Relaxed structures from a DFT study of H2S adsorbed on GaN(10-10), with one OH on each top Ga and one H on each top N

They can include metastable forms and reference structures, such as a clean host or a free molecule. Learned potentials proposed many of the starting structures, and made any amorphous part.

A slab (Ga48H26N48O12S), relaxed in r2SCAN+rVV10 with the first 66 atoms held:
135
Lattice="10.8451 0 0 -4.9375 9.0948 0 0 0 31" pbc="T T F"
H 3.904 1.335 5
H 6.695 2.85 5.001
H -1.358 4.366 5.001
H 1.434 5.881 5.001
H 4.227 7.397 5
H -3.826 8.913 5
O 1.875 0.175 5.474
O 4.667 1.692 5.474
O 7.458 3.207 5.474
O -0.595 4.723 5.474
O 2.197 6.238 5.474
O 4.99 7.754 5.474
H 8.355 1.286 6.27
H 0.302 2.801 6.27
H 3.094 4.317 6.27
H 5.886 5.833 6.27
H -2.167 7.349 6.27
H 0.626 8.865 6.27
Ga 1.416 0.73 7.147
Ga 4.208 2.245 7.147
Ga 7 3.761 7.147
Ga -1.053 5.277 7.147
Ga 1.739 6.793 7.147
Ga 4.531 8.308 7.147
N 8.535 0.926 7.213
N 0.482 2.442 7.213
N 3.275 3.957 7.213
N 6.067 5.473 7.213
N -1.986 6.989 7.213
N 0.806 8.505 7.213
Ga 6.812 0.773 8.089
N 3.098 0.956 8.089
Ga -1.241 2.288 8.089
N 5.89 2.471 8.09
Ga 1.551 3.804 8.089
N -2.163 3.987 8.09
Ga 4.343 5.32 8.089
N 0.629 5.503 8.089
Ga -3.71 6.836 8.089
N 3.421 7.019 8.089
Ga -0.918 8.352 8.089
N -4.632 8.535 8.089
Ga 0.002 0.001 9.917
N 7.124 0.199 9.915
Ga 2.794 1.516 9.917
N -0.929 1.715 9.915
Ga 5.586 3.032 9.918
N 1.863 3.231 9.915
Ga -2.467 4.548 9.918
N 4.656 4.747 9.915
Ga 0.325 6.064 9.917
N -3.397 6.262 9.915
Ga 3.117 7.58 9.917
N -0.605 7.778 9.915
Ga 5.424 0.001 10.837
N 1.702 0.199 10.839
Ga 8.216 1.518 10.838
N 4.494 1.715 10.839
Ga 0.163 3.033 10.837
N 7.285 3.231 10.84
Ga 2.955 4.549 10.837
N -0.767 4.746 10.839
Ga 5.747 6.064 10.838
N 2.025 6.262 10.839
Ga -2.306 7.58 10.837
N 4.817 7.778 10.839
Ga 1.399 0.759 12.672
N 8.523 0.957 12.666
Ga 4.188 2.274 12.671
N 0.469 2.472 12.667
Ga 6.982 3.792 12.671
N 3.258 3.987 12.667
Ga -1.071 5.308 12.671
N 6.05 5.502 12.666
Ga 1.719 6.822 12.671
N -1.998 7.022 12.671
Ga 4.512 8.338 12.669
N 0.788 8.534 12.671
Ga 6.821 0.761 13.583
N 3.099 0.955 13.597
Ga -1.231 2.275 13.586
N 5.89 2.473 13.59
Ga 1.559 3.792 13.588
N -2.162 3.986 13.592
Ga 4.35 5.305 13.587
N 0.627 5.506 13.598
Ga -3.703 6.822 13.582
N 3.422 7.018 13.59
Ga -0.909 8.337 13.602
N -4.632 8.536 13.591
Ga -0.006 0.015 15.416
N 7.132 0.201 15.403
Ga 2.788 1.532 15.423
N -0.923 1.716 15.416
Ga 5.578 3.046 15.415
N 1.865 3.23 15.414
Ga -2.475 4.564 15.415
N 4.653 4.741 15.414
Ga 0.317 6.079 15.426
N 7.445 6.257 15.402
Ga 3.11 7.596 15.413
N -0.607 7.778 15.444
N 1.716 0.171 16.292
Ga 8.232 1.49 16.345
N 4.515 1.684 16.291
N 7.304 3.201 16.29
N -0.752 4.717 16.298
N 2.044 6.235 16.292
N 4.835 7.746 16.288
Ga 0.181 3.004 16.357
Ga 2.968 4.521 16.355
Ga 5.762 6.029 16.352
Ga -2.31 7.547 16.36
Ga 0.515 9.069 16.368
H 1.522 0.515 17.238
H 4.318 2.027 17.237
H 7.097 3.548 17.232
H -0.952 5.059 17.244
H 1.85 6.591 17.235
H 4.636 8.089 17.233
O 8.462 0.805 18.022
O 0.432 2.345 18.039
O 3.148 3.833 18.033
O 5.98 5.344 18.024
O -2.204 6.791 18.019
O 0.908 8.46 18.04
H 6.741 5.773 18.442
H 1.704 8.909 18.365
H 9.167 1.259 18.501
H 1.17 2.805 18.462
H 3.878 4.243 18.515
H -1.851 7.416 18.664
S 3.622 0.682 19.576
H -0.634 8.894 20.32
H 2.719 0.927 20.542

A slab (Ga48H26N48O12S), relaxed in r2SCAN+rVV10 with the first 66 atoms held:
135
Lattice="10.8451 0 0 -4.9375 9.0948 0 0 0 31" pbc="T T F"
H 3.904 1.335 5
H 6.695 2.85 5.001
H -1.358 4.366 5.001
H 1.434 5.881 5.001
H 4.227 7.397 5
H -3.826 8.913 5
O 1.875 0.175 5.474
O 4.667 1.692 5.474
O 7.458 3.207 5.474
O -0.595 4.723 5.474
O 2.197 6.238 5.474
O 4.99 7.754 5.474
H 8.355 1.286 6.27
H 0.302 2.801 6.27
H 3.094 4.317 6.27
H 5.886 5.833 6.27
H -2.167 7.349 6.27
H 0.626 8.865 6.27
Ga 1.416 0.73 7.147
Ga 4.208 2.245 7.147
Ga 7 3.761 7.147
Ga -1.053 5.277 7.147
Ga 1.739 6.793 7.147
Ga 4.531 8.308 7.147
N 8.535 0.926 7.213
N 0.482 2.442 7.213
N 3.275 3.957 7.213
N 6.067 5.473 7.213
N -1.986 6.989 7.213
N 0.806 8.505 7.213
Ga 6.812 0.773 8.089
N 3.098 0.956 8.089
Ga -1.241 2.288 8.089
N 5.89 2.471 8.09
Ga 1.551 3.804 8.089
N -2.163 3.987 8.09
Ga 4.343 5.32 8.089
N 0.629 5.503 8.089
Ga -3.71 6.836 8.089
N 3.421 7.019 8.089
Ga -0.918 8.352 8.089
N -4.632 8.535 8.089
Ga 0.002 0.001 9.917
N 7.124 0.199 9.915
Ga 2.794 1.516 9.917
N -0.929 1.715 9.915
Ga 5.586 3.032 9.918
N 1.863 3.231 9.915
Ga -2.467 4.548 9.918
N 4.656 4.747 9.915
Ga 0.325 6.064 9.917
N -3.397 6.262 9.915
Ga 3.117 7.58 9.917
N -0.605 7.778 9.915
Ga 5.424 0.001 10.837
N 1.702 0.199 10.839
Ga 8.216 1.518 10.838
N 4.494 1.715 10.839
Ga 0.163 3.033 10.837
N 7.285 3.231 10.84
Ga 2.955 4.549 10.837
N -0.767 4.746 10.839
Ga 5.747 6.064 10.838
N 2.025 6.262 10.839
Ga -2.306 7.58 10.837
N 4.817 7.778 10.839
Ga 1.396 0.759 12.671
N 8.523 0.959 12.671
Ga 4.189 2.275 12.67
N 0.465 2.471 12.671
Ga 6.983 3.791 12.672
N 3.262 3.989 12.666
Ga -1.072 5.306 12.671
N 6.053 5.504 12.668
Ga 1.721 6.823 12.67
N -2.003 7.018 12.667
Ga 4.513 8.339 12.671
N 0.789 8.534 12.666
Ga 6.818 0.759 13.582
N 3.098 0.955 13.59
Ga -1.232 2.274 13.602
N 5.889 2.473 13.592
Ga 1.56 3.792 13.582
N -2.162 3.986 13.597
Ga 4.353 5.307 13.587
N 0.629 5.504 13.59
Ga -3.702 6.823 13.589
N 3.422 7.018 13.592
Ga -0.911 8.336 13.586
N -4.634 8.537 13.597
Ga -0.007 0.016 15.425
N 7.122 0.194 15.403
Ga 2.787 1.533 15.413
N -0.93 1.714 15.444
Ga 5.578 3.047 15.417
N 1.871 3.233 15.403
Ga -2.473 4.564 15.422
N 4.661 4.747 15.416
Ga 0.317 6.078 15.415
N -3.396 6.262 15.414
Ga 3.109 7.596 15.415
N -0.608 7.773 15.414
N 1.72 0.172 16.292
N 4.512 1.682 16.288
N 7.301 3.203 16.293
Ga 2.971 4.521 16.345
N -0.745 4.715 16.29
N 2.043 6.232 16.29
N 4.831 7.749 16.298
Ga 8.211 1.484 16.36
Ga 0.192 3.006 16.367
Ga 5.764 6.036 16.357
Ga -2.293 7.552 16.355
Ga 0.501 9.061 16.352
H 1.526 0.528 17.234
H 4.312 2.025 17.233
H 7.108 3.547 17.239
H -0.942 5.056 17.237
H 1.836 6.579 17.232
H 4.632 8.09 17.244
O 8.315 0.731 18.019
O 0.584 2.395 18.039
O 3.201 3.837 18.022
O 6.013 5.378 18.04
O -2.116 6.865 18.034
O 0.718 8.375 18.024
H 1.379 2.847 18.366
H 1.479 8.805 18.442
H 3.906 4.291 18.501
H 6.751 5.839 18.464
H -1.385 7.274 18.516
H 8.667 1.355 18.666
S -1.621 3.736 19.578
H -0.955 2.841 20.32
H 8.308 3.974 20.534
